Relaxed structures: P63/mmc YCuO2(11-22) on Imma Zn2SnO4(001) [spinel (100)]

1 cell of YCuO2(11-22) on 2 of Zn2SnO4(001), with [1-100] along [010]; the film is strained by +2.3% and +0.8% in the plane and −1.2% along its normal. The learned potential PET-MAD placed the film on the substrate, for up to three pairs of terminations. DFT then relaxed up to 6 Å on each side of the interface, with the rest of the substrate held and the rest of the film rigid, and the same atoms of each slab alone.

The interface (22 Cu, 140 O, 24 Sn, 22 Y and 48 Zn atoms), relaxed in r2SCAN+rVV10:
256
Lattice="0 6.236 0 -11.9688 0 0 0 0 57.6" pbc="T T F"
O -10.633 4.676 6.947
O -7.325 4.676 6.944
O -4.649 4.676 6.947
O -1.34 4.676 6.944
O -10.653 1.557 7.01
O -7.306 1.557 7.009
O -4.669 1.557 7.01
O -1.321 1.557 7.009
Sn -5.986 3.121 7.157
Sn -0.002 3.121 7.157
Sn -5.986 6.23 7.156
Sn -0.002 6.23 7.156
Zn -8.977 4.674 8.125
Zn -2.993 4.674 8.125
O -5.989 0.104 9.163
O -0.005 0.104 9.163
Zn -10.449 1.557 9.156
Zn -7.514 1.558 9.151
Zn -4.465 1.557 9.156
Zn -1.53 1.558 9.151
O -5.988 3.012 9.163
O -0.004 3.012 9.163
O -8.98 0.082 9.277
O -2.996 0.082 9.277
O -8.981 3.032 9.279
O -2.996 3.032 9.279
Zn -5.985 4.676 10.189
Zn -0.001 4.676 10.189
O -10.368 1.558 11.323
O -7.586 1.558 11.325
O -4.384 1.558 11.323
O -1.602 1.558 11.325
Sn -8.976 3.117 11.329
Sn -2.992 3.117 11.329
Sn -8.977 6.235 11.329
Sn -2.993 6.235 11.329
O -10.366 4.675 11.369
O -7.588 4.677 11.369
O -4.382 4.675 11.369
O -1.604 4.677 11.369
Zn -5.984 1.559 12.552
Zn 0 1.559 12.552
O -8.977 3.224 13.369
O -2.992 3.224 13.369
O -8.977 6.13 13.369
O -2.992 6.13 13.369
Zn -10.473 4.677 13.496
Zn -7.481 4.677 13.496
Zn -4.488 4.677 13.496
Zn -1.496 4.677 13.496
O -5.984 3.224 13.622
O 0 3.224 13.622
O -5.984 6.13 13.622
O 0 6.13 13.622
Zn -8.977 1.559 14.439
Zn -2.992 1.559 14.439
Sn -5.984 0 15.66
Sn 0 0 15.66
O -10.57 1.559 15.666
O -7.384 1.559 15.666
O -4.585 1.559 15.666
O -1.399 1.559 15.666
Sn -5.984 3.118 15.66
Sn 0 3.118 15.66
O -10.57 4.677 15.655
O -7.384 4.677 15.655
O -4.585 4.677 15.655
O -1.399 4.677 15.655
Zn -8.977 4.677 16.882
Zn -2.992 4.677 16.882
O -5.984 0.106 17.698
O 0 0.106 17.698
O -5.984 3.013 17.698
O 0 3.013 17.698
Zn -10.473 1.559 17.825
Zn -7.481 1.559 17.825
Zn -4.488 1.559 17.825
Zn -1.496 1.559 17.825
O -8.977 0.106 17.952
O -2.992 0.106 17.952
O -8.977 3.013 17.952
O -2.992 3.013 17.952
Zn -5.984 4.677 18.768
Zn 0 4.677 18.768
Sn -8.977 0 19.99
Sn -2.992 0 19.99
O -10.376 1.559 19.985
O -7.577 1.559 19.985
O -4.391 1.559 19.985
O -1.593 1.559 19.985
Sn -8.977 3.118 19.99
Sn -2.992 3.118 19.99
O -10.376 4.677 19.996
O -7.577 4.677 19.996
O -4.391 4.677 19.996
O -1.593 4.677 19.996
Zn -5.984 1.559 21.212
Zn 0 1.559 21.212
O -8.977 3.224 22.028
O -2.992 3.224 22.028
O -8.977 6.13 22.028
O -2.992 6.13 22.028
Zn -10.473 4.677 22.155
Zn -7.481 4.677 22.155
Zn -4.488 4.677 22.155
Zn -1.496 4.677 22.155
O -5.984 3.224 22.282
O 0 3.224 22.282
O -5.984 6.13 22.282
O 0 6.13 22.282
Zn -8.977 1.559 23.098
Zn -2.992 1.559 23.098
Sn -5.984 0 24.32
Sn 0 0 24.32
O -10.57 1.559 24.326
O -7.384 1.559 24.326
O -4.585 1.559 24.326
O -1.399 1.559 24.326
Sn -5.984 3.118 24.32
Sn 0 3.118 24.32
O -10.57 4.677 24.314
O -7.384 4.677 24.314
O -4.585 4.677 24.314
O -1.399 4.677 24.314
Zn -8.977 4.677 25.542
Zn -2.992 4.677 25.542
O -11.958 0.125 26.342
O -5.986 0.102 26.36
O -11.949 3.014 26.35
O -5.997 3.008 26.355
O -3.01 0.101 26.549
Zn -10.442 1.559 26.476
Zn -7.476 1.563 26.523
Zn -4.492 1.57 26.459
Zn -1.495 1.564 26.464
O -8.954 0.116 26.649
O -8.964 3.045 26.627
O -2.998 2.994 26.597
Zn -11.904 4.697 27.38
Zn -6.027 4.667 27.425
O -1.602 4.632 28.513
O -4.377 1.489 28.614
O -1.612 1.484 28.582
O -10.359 1.632 28.615
Sn -2.983 3.04 28.646
O -4.392 4.582 28.615
Sn -3.034 6.158 28.555
Sn -8.956 0.051 28.712
O -7.595 1.619 28.713
Sn -9.012 3.214 28.655
O -7.568 4.726 28.712
O -10.389 4.783 28.673
Zn -11.924 1.724 29.78
Zn -5.903 1.487 29.923
Zn -1.312 4.748 30.491
O -3.042 5.877 30.605
O -2.737 3.051 30.695
O -9.011 3.398 30.672
Zn -4.56 4.531 30.74
O -9.104 0.067 30.765
O -0.334 0.21 30.933
O -11.912 3.393 30.896
Zn -7.249 4.373 30.889
O -5.78 3.073 30.99
O -5.95 6.057 30.985
Zn -10.683 5.095 31.055
Zn -2.215 1.212 31.383
Zn -8.843 1.77 31.565
O -7.433 4.474 32.892
Y -6.538 0.2 33.044
Y -0.494 3.229 33.012
O -11.071 4.997 33.124
Cu -9.254 4.654 33.226
O -1.745 1.365 33.305
O -7.867 1.817 33.302
Cu -3.447 1.429 33.95
Cu -9.496 2.011 34.024
O -5.205 1.399 34.382
O -11.227 2.156 34.433
Y -0.212 0.101 34.551
Y -6.527 3.336 34.63
O -1.269 4.331 34.825
O -7.159 5.497 35.222
Cu -3.018 4.281 35.351
Cu -8.938 5.463 35.628
O -4.76 4.329 35.852
O -10.722 5.357 36.037
Y -5.601 0.239 36.317
Y -11.764 3.317 36.333
O -0.702 1.201 36.569
O -6.72 2.293 36.619
Cu -2.422 1.259 37.108
Cu -8.463 2.282 37.105
O -10.202 2.302 37.622
O -4.138 1.317 37.69
Y -11.141 0.226 37.946
Y -5.155 3.341 37.949
O -0.161 4.407 38.255
O -6.144 5.422 38.257
Cu -1.903 4.389 38.778
Cu -7.887 5.412 38.777
O -3.645 4.38 39.301
O -9.63 5.399 39.299
Y -4.63 0.223 39.608
Y -10.616 3.344 39.605
O -11.604 1.289 39.914
O -5.62 2.304 39.916
Cu -1.378 1.271 40.437
Cu -7.362 2.294 40.437
O -3.12 1.262 40.961
O -9.105 2.281 40.959
Y -10.091 0.226 41.265
Y -4.105 3.341 41.268
O -11.079 4.407 41.574
O -5.095 5.422 41.576
Cu -0.853 4.389 42.097
Cu -6.837 5.412 42.097
O -2.595 4.38 42.62
O -8.58 5.399 42.619
Y -3.58 0.223 42.927
Y -9.566 3.344 42.925
O -10.555 1.289 43.234
O -4.569 2.304 43.236
Cu -0.328 1.271 43.756
Cu -6.312 2.294 43.756
O -2.07 1.262 44.28
O -8.055 2.281 44.278
Y -9.041 0.226 44.584
Y -3.055 3.341 44.587
O -10.03 4.407 44.893
O -4.045 5.422 44.895
Cu -11.761 4.413 45.377
Cu -5.791 5.414 45.405
O -1.53 4.428 45.895
O -7.529 5.41 45.918
Y -8.496 3.346 46.204
Y -2.571 0.24 46.274
O -9.448 1.278 46.562
O -3.438 2.321 46.591
Cu -5.192 2.363 47.032
Cu -11.177 1.302 47.126
O -0.995 1.268 47.596
O -6.922 2.319 47.555
Y -1.788 3.396 47.783
Y -7.886 0.226 48.004
O -8.885 4.367 48.218
O -2.872 5.36 48.253
Cu -4.658 5.275 48.582
Cu -10.622 4.21 48.695
O -0.383 4.291 49.113
O -6.375 5.219 49.084
Y -7.436 3.34 49.397
Y -1.014 0.047 49.469
O -8.417 1.458 49.753
Cu -10.197 1.379 50.11
O -11.868 1.203 50.671

The strained slab of P63/mmc YCuO2(11-22) alone (22 Cu, 44 O and 22 Y atoms), relaxed in r2SCAN+rVV10:
88
Lattice="0 6.236 0 -11.9688 0 0 0 0 32" pbc="T T F"
O -7.599 4.467 7.054
Cu -9.461 4.651 7.228
O -11.307 4.953 7.257
Y -0.724 3.279 7.419
Y -6.915 0.158 7.509
O -1.745 1.334 7.621
O -7.92 1.873 7.945
Cu -3.475 1.322 8.139
Cu -9.608 2.168 8.31
O -5.257 1.29 8.54
O -11.353 2.23 8.668
Y -0.239 0.124 8.798
Y -6.624 3.318 8.921
O -1.323 4.337 9.187
O -7.207 5.483 9.502
Cu -3.067 4.289 9.7
Cu -9.002 5.407 9.845
O -4.806 4.325 10.161
O -10.759 5.35 10.298
Y -5.582 0.237 10.586
Y -11.753 3.31 10.635
O -0.699 1.206 10.872
O -6.705 2.262 10.916
Cu -2.417 1.254 11.415
Cu -8.447 2.272 11.432
O -10.196 2.294 11.919
O -4.144 1.302 11.965
Y -11.15 0.222 12.231
Y -5.165 3.337 12.234
O -0.17 4.403 12.54
O -6.154 5.418 12.542
Cu -1.912 4.385 13.063
Cu -7.896 5.408 13.063
O -3.655 4.376 13.586
O -9.639 5.395 13.585
Y -4.639 0.219 13.894
Y -10.625 3.34 13.891
O -11.614 1.285 14.2
O -5.629 2.3 14.202
Cu -1.387 1.267 14.723
Cu -7.371 2.29 14.723
O -3.13 1.258 15.246
O -9.114 2.277 15.245
Y -10.1 0.222 15.551
Y -4.114 3.337 15.553
O -11.089 4.403 15.86
O -5.104 5.418 15.861
Cu -0.862 4.385 16.382
Cu -6.846 5.408 16.382
O -2.604 4.376 16.906
O -8.589 5.395 16.904
Y -3.59 0.219 17.213
Y -9.575 3.34 17.21
O -10.564 1.285 17.519
O -4.579 2.3 17.521
Cu -0.337 1.267 18.042
Cu -6.321 2.29 18.042
O -2.079 1.258 18.565
O -8.064 2.277 18.564
Y -9.05 0.222 18.87
Y -3.064 3.337 18.872
O -10.039 4.403 19.179
O -4.054 5.418 19.181
Cu -11.771 4.409 19.663
Cu -5.8 5.41 19.691
O -1.54 4.425 20.18
O -7.538 5.406 20.204
Y -8.505 3.342 20.489
Y -2.58 0.236 20.559
O -9.457 1.274 20.847
O -3.447 2.318 20.876
Cu -5.201 2.36 21.317
Cu -11.187 1.298 21.411
O -6.932 2.315 21.841
O -1.004 1.264 21.882
Y -1.797 3.392 22.069
Y -7.895 0.222 22.289
O -8.894 4.363 22.503
O -2.881 5.356 22.538
Cu -4.667 5.271 22.867
Cu -10.631 4.206 22.98
O -0.392 4.287 23.398
O -6.385 5.215 23.369
Y -7.445 3.336 23.682
Y -1.023 0.043 23.755
O -8.426 1.454 24.039
Cu -10.206 1.375 24.396
O -11.877 1.199 24.957

The interface (22 Cu, 140 O, 24 Sn, 22 Y and 48 Zn atoms), relaxed in r2SCAN+rVV10:
256
Lattice="0 6.236 0 -11.9688 0 0 0 0 57.6" pbc="T T F"
Zn -8.99 4.676 6.917
Zn -3.006 4.676 6.917
O -5.989 0.123 7.166
O -0.004 0.123 7.166
O -5.986 2.992 7.167
O -0.002 2.992 7.167
Zn -10.66 1.557 7.308
Zn -7.3 1.558 7.302
Zn -4.675 1.557 7.308
Zn -1.316 1.558 7.302
O -8.98 0.202 7.355
O -2.995 0.202 7.355
O -8.98 2.913 7.354
O -2.995 2.913 7.354
Zn -5.988 4.676 8.031
Zn -0.003 4.676 8.031
O -10.338 4.675 9.391
O -7.616 4.677 9.394
O -4.354 4.675 9.391
O -1.631 4.677 9.394
Sn -8.977 0.018 9.465
Sn -2.993 0.018 9.465
O -10.362 1.558 9.467
O -7.593 1.558 9.468
O -4.377 1.558 9.467
O -1.608 1.558 9.468
Sn -8.977 3.098 9.464
Sn -2.992 3.098 9.464
Zn -5.984 1.558 10.666
Zn 0.001 1.558 10.666
O -8.977 3.232 11.498
O -2.993 3.232 11.498
O -8.977 6.123 11.498
O -2.993 6.123 11.498
Zn -10.473 4.677 11.592
Zn -7.481 4.677 11.592
Zn -4.488 4.677 11.592
Zn -1.496 4.677 11.592
O -5.984 3.224 11.719
O 0 3.224 11.719
O -5.984 6.13 11.719
O 0 6.13 11.719
Zn -8.977 1.559 12.535
Zn -2.992 1.559 12.535
Sn -5.984 0 13.757
Sn 0 0 13.757
O -10.57 1.559 13.763
O -7.384 1.559 13.763
O -4.585 1.559 13.763
O -1.399 1.559 13.763
Sn -5.984 3.118 13.757
Sn 0 3.118 13.757
O -10.57 4.677 13.751
O -7.384 4.677 13.751
O -4.585 4.677 13.751
O -1.399 4.677 13.751
Zn -8.977 4.677 14.979
Zn -2.992 4.677 14.979
O -5.984 0.106 15.795
O 0 0.106 15.795
O -5.984 3.013 15.795
O 0 3.013 15.795
Zn -10.473 1.559 15.922
Zn -7.481 1.559 15.922
Zn -4.488 1.559 15.922
Zn -1.496 1.559 15.922
O -8.977 0.106 16.049
O -2.992 0.106 16.049
O -8.977 3.013 16.049
O -2.992 3.013 16.049
Zn -5.984 4.677 16.865
Zn 0 4.677 16.865
Sn -8.977 0 18.087
Sn -2.992 0 18.087
O -10.376 1.559 18.081
O -7.577 1.559 18.081
O -4.391 1.559 18.081
O -1.593 1.559 18.081
Sn -8.977 3.118 18.087
Sn -2.992 3.118 18.087
O -10.376 4.677 18.093
O -7.577 4.677 18.093
O -4.391 4.677 18.093
O -1.593 4.677 18.093
Zn -5.984 1.559 19.309
Zn 0 1.559 19.309
O -8.977 3.224 20.125
O -2.992 3.224 20.125
O -8.977 6.13 20.125
O -2.992 6.13 20.125
Zn -10.473 4.677 20.252
Zn -7.481 4.677 20.252
Zn -4.488 4.677 20.252
Zn -1.496 4.677 20.252
O -5.984 3.224 20.379
O 0 3.224 20.379
O -5.984 6.13 20.379
O 0 6.13 20.379
Zn -8.977 1.559 21.195
Zn -2.992 1.559 21.195
Sn -5.984 0 22.417
Sn 0 0 22.417
O -10.57 1.559 22.422
O -7.384 1.559 22.422
O -4.585 1.559 22.422
O -1.399 1.559 22.422
Sn -5.984 3.118 22.417
Sn 0 3.118 22.417
O -10.57 4.677 22.411
O -7.384 4.677 22.411
O -4.585 4.677 22.411
O -1.399 4.677 22.411
Zn -8.977 4.677 23.639
Zn -2.992 4.677 23.639
O -5.984 0.106 24.455
O 0 0.106 24.455
O -5.984 3.013 24.455
O 0 3.013 24.455
Zn -10.473 1.559 24.582
Zn -7.481 1.559 24.582
Zn -4.488 1.559 24.582
Zn -1.496 1.559 24.582
O -8.977 0.106 24.708
O -2.992 0.106 24.708
O -8.977 3.013 24.708
O -2.992 3.013 24.708
Zn -5.984 4.677 25.525
Zn 0 4.677 25.525
Sn -8.973 0.004 26.716
O -7.558 1.544 26.73
O -10.352 1.567 26.725
O -1.625 1.565 26.736
Sn -8.954 3.114 26.743
Sn -3.012 3.129 26.749
O -10.357 4.676 26.735
O -7.566 4.686 26.724
O -1.611 4.678 26.746
Sn -2.999 6.228 26.75
O -4.404 1.547 26.767
O -4.411 4.684 26.789
Zn -11.962 1.572 27.93
Zn -5.989 1.462 27.994
O -8.908 6.125 28.736
O -8.909 3.249 28.773
O -3.005 3.244 28.791
Zn -10.494 4.731 28.835
Zn -7.433 4.723 28.811
O -3.019 6.131 28.801
O -0.001 3.241 28.948
O -6.07 3.189 28.986
Zn -4.467 4.679 29.036
Zn -1.484 4.696 28.964
O -0.041 6.167 28.965
O -6.013 6.1 29.233
Zn -8.887 1.542 29.782
Zn -2.901 1.573 29.77
O -10.552 1.542 30.749
O -10.457 4.774 30.877
Sn -11.906 0.067 31.037
Sn -11.819 3.11 30.978
Sn -6.144 3.051 30.97
O -1.168 4.7 31.04
O -4.612 1.599 31.075
O -4.738 4.493 31.116
O -1.409 1.588 31.19
O -7.367 1.472 31.255
Sn -5.941 6.147 31.338
O -7.393 4.59 31.623
O -10.969 3.075 32.905
Y -9.562 4.823 32.875
Y -3.39 1.877 32.958
O -11.174 0.114 33.099
O -5.178 0.086 33.287
O -2.563 3.757 33.313
Cu -0.758 3.579 33.433
Cu -0.789 0.193 34.024
Cu -6.824 0.163 34.133
O -8.627 6.183 34.396
O -2.506 0.606 34.494
Y -3.778 4.923 34.614
Y -10.042 1.773 34.656
O -4.637 2.774 34.773
Cu -6.405 2.689 35.288
O -10.559 3.926 35.254
O -8.161 2.808 35.811
Cu -0.348 4.029 35.768
O -2.157 3.906 36.095
Y -3.166 1.854 36.317
Y -9.018 4.962 36.304
O -10.144 0.776 36.635
O -4.14 6.013 36.618
Cu -11.885 0.752 37.125
Cu -5.87 6.067 37.112
O -1.645 0.819 37.653
O -7.581 6.069 37.696
Y -8.587 1.862 37.957
Y -2.603 4.982 37.955
O -3.592 2.928 38.263
O -9.576 3.942 38.265
Cu -5.334 2.909 38.786
Cu -11.318 3.932 38.786
O -7.077 2.9 39.31
O -1.093 3.92 39.308
Y -2.078 1.865 39.614
Y -8.062 4.979 39.617
O -9.051 0.825 39.925
O -3.067 6.045 39.923
Cu -10.793 0.814 40.446
Cu -4.809 6.027 40.446
O -0.567 0.802 40.968
O -6.552 6.018 40.969
Y -7.537 1.862 41.276
Y -1.553 4.982 41.274
O -2.542 2.928 41.583
O -8.526 3.942 41.585
Cu -4.284 2.909 42.105
Cu -10.268 3.932 42.105
O -6.027 2.9 42.629
O -0.042 3.92 42.627
Y -1.028 1.864 42.933
Y -7.012 4.979 42.936
O -8.001 0.825 43.244
O -2.017 6.045 43.242
Cu -9.743 0.814 43.765
Cu -3.759 6.027 43.765
O -11.486 0.802 44.287
O -5.502 6.018 44.288
Y -6.487 1.862 44.596
Y -0.503 4.982 44.593
O -1.492 2.928 44.902
O -7.476 3.942 44.904
Cu -3.224 2.934 45.386
Cu -9.222 3.934 45.414
O -4.962 2.949 45.903
O -10.961 3.93 45.927
Y -11.927 1.866 46.212
Y -6.002 4.997 46.283
O -6.869 0.842 46.599
O -0.911 6.034 46.571
Cu -8.624 0.884 47.04
Cu -2.64 6.058 47.134
O -10.354 0.84 47.564
O -4.426 6.024 47.605
Y -5.219 1.917 47.792
Y -11.317 4.982 48.013
O -0.348 2.887 48.227
O -6.304 3.88 48.262
Cu -8.09 3.796 48.59
Cu -2.084 2.73 48.703
O -3.815 2.811 49.121
O -9.807 3.739 49.092
Y -10.867 1.861 49.405
Y -4.446 4.803 49.478
O -11.848 6.215 49.762
Cu -1.659 6.136 50.119
O -3.33 5.959 50.68
